Relaxed crystal structures

TiCl3 (C2/m), relaxed in r2SCAN+U+rVV10:
{"group": "C2/m", "cell": {"a": 6.093, "b": 10.834, "c": 5.868, "beta": 90.07}, "sites": [["Ti", "4g", 0, 0.1607, 0], ["Cl", "4i", 0.1528, 0, 0.7603], ["Cl", "8j", 0.1819, 0.3242, 0.7654]]}

CsTiCl4 (Cmcm), relaxed in r2SCAN+U+rVV10:
{"group": "Cmcm", "cell": {"a": 5.022, "b": 14.739, "c": 9.989}, "sites": [["Ti", "4a", 0, 0, 0], ["Cs", "4c", 0, 0.3211, 0.25], ["Cl", "4b", 0, 0.5, 0], ["Cl", "4c", 0, 0.004, 0.25], ["Cl", "8f", 0, 0.1587, 0.9929]]}

TiTeCl2 (C2/m), relaxed in r2SCAN+U+rVV10:
{"group": "C2/m", "cell": {"a": 11.688, "b": 6.423, "c": 6.064, "beta": 93.75}, "sites": [["Ti", "4e", 0.25, 0.25, 0], ["Te", "4i", 0.4225, 0, 0.8203], ["Cl", "4i", 0.2521, 0, 0.3037], ["Cl", "4i", 0.1182, 0, 0.813]]}

CsTi2ICl4 (Cmmm), relaxed in r2SCAN+U+rVV10:
{"group": "Cmmm", "cell": {"a": 10.142, "b": 6.383, "c": 7.406}, "sites": [["Ti", "4e", 0.25, 0.25, 0], ["I", "2a", 0, 0, 0], ["Cs", "2d", 0, 0, 0.5], ["Cl", "8o", 0.3247, 0, 0.2409]]}

CsTi2BrCl4 (Cmmm), relaxed in r2SCAN+U+rVV10:
{"group": "Cmmm", "cell": {"a": 9.637, "b": 6.361, "c": 7.257}, "sites": [["Ti", "4e", 0.25, 0.25, 0], ["Br", "2a", 0, 0, 0], ["Cs", "2d", 0, 0, 0.5], ["Cl", "8o", 0.3247, 0, 0.2465]]}

KTi2ICl4 (C2/m), relaxed in r2SCAN+U:
{"group": "C2/m", "cell": {"a": 6.576, "b": 10.321, "c": 7.377, "beta": 109.78}, "sites": [["Ti", "4e", 0.25, 0.25, 0], ["I", "2a", 0, 0, 0], ["K", "2c", 0, 0, 0.5], ["Cl", "8j", 0.0972, 0.3207, 0.253]]}

CsTi2ICl4 (C2/m), relaxed in r2SCAN+U+rVV10:
{"group": "C2/m", "cell": {"a": 6.498, "b": 10.174, "c": 7.482, "beta": 102.4}, "sites": [["Ti", "4e", 0.25, 0.25, 0], ["I", "2a", 0, 0, 0], ["Cs", "2c", 0, 0, 0.5], ["Cl", "8j", 0.0599, 0.3216, 0.2426]]}

CsTi2ICl4 (C2/m), relaxed in r2SCAN+rVV10:
{"group": "C2/m", "cell": {"a": 6.286, "b": 10.104, "c": 7.427, "beta": 99.92}, "sites": [["Ti", "4e", 0.25, 0.25, 0], ["I", "2a", 0, 0, 0], ["Cs", "2c", 0, 0, 0.5], ["Cl", "8j", 0.049, 0.325, 0.242]]}
